Relaxed crystal structures

Zr2RhAu3 (P4/mmm), relaxed in r2SCAN:
{"group": "P4/mmm", "cell": {"a": 3.412, "c": 9.456}, "sites": [["Rh", "1a", 0, 0, 0], ["Zr", "2h", 0.5, 0.5, 0.1663], ["Au", "2g", 0, 0, 0.3348], ["Au", "1d", 0.5, 0.5, 0.5]]}
